Relaxed crystal structures

GaN (R-3), relaxed in HSE06:
{"group": "R-3", "cell": {"a": 13.126, "c": 3.126}, "sites": [["Ga", "18f", 0.2438, 0.0488, 0.2367], ["N", "18f", 0.2438, 0.1948, 0.2554]]}

GaN (P6cc), relaxed in HSE06:
{"group": "P6cc", "cell": {"a": 8.669, "c": 5.184}, "sites": [["Ga", "12d", 0.4493, 0.1222, 0], ["N", "12d", 0.4479, 0.1228, 0.3732]]}

Ga7BN8 (Pmm2), no spin, relaxed in HSE06:
{"group": "Pmm2", "cell": {"a": 3.108, "b": 6.204, "c": 8.804}, "sites": [["B", "1a", 0, 0, 0.005], ["Ga", "1b", 0, 0.5, 0.0156], ["Ga", "2h", 0.5, 0.2413, 0.2531], ["Ga", "1a", 0, 0, 0.5129], ["Ga", "1b", 0, 0.5, 0.517], ["Ga", "2h", 0.5, 0.2377, 0.777], ["N", "1c", 0.5, 0, 0.1098], ["N", "1d", 0.5, 0.5, 0.1367], ["N", "2g", 0, 0.2492, 0.3849], ["N", "1c", 0.5, 0, 0.6396], ["N", "1d", 0.5, 0.5, 0.6543], ["N", "2g", 0, 0.2162, 0.9083]]}

B17N15 (R3m), relaxed in HSE06:
{"group": "R3m", "cell": {"a": 10.065, "c": 12.223}, "sites": [["B", "3a", 0, 0, 0.938], ["B", "3a", 0, 0, 0.3275], ["B", "9b", 0.0915, 0.9085, 0.9605], ["B", "9b", 0.5832, 0.4168, -0.0115], ["B", "9b", 0.8333, 0.1667, 0.979], ["B", "18c", 0.3355, 0.916, -0.0109], ["N", "18c", 0.2543, -0.0015, 0.9772], ["N", "9b", 0.2505, 0.7495, -0.0073], ["N", "9b", 0.7501, 0.2499, -0.013], ["N", "9b", 0.5001, 0.4999, -0.0077]]}
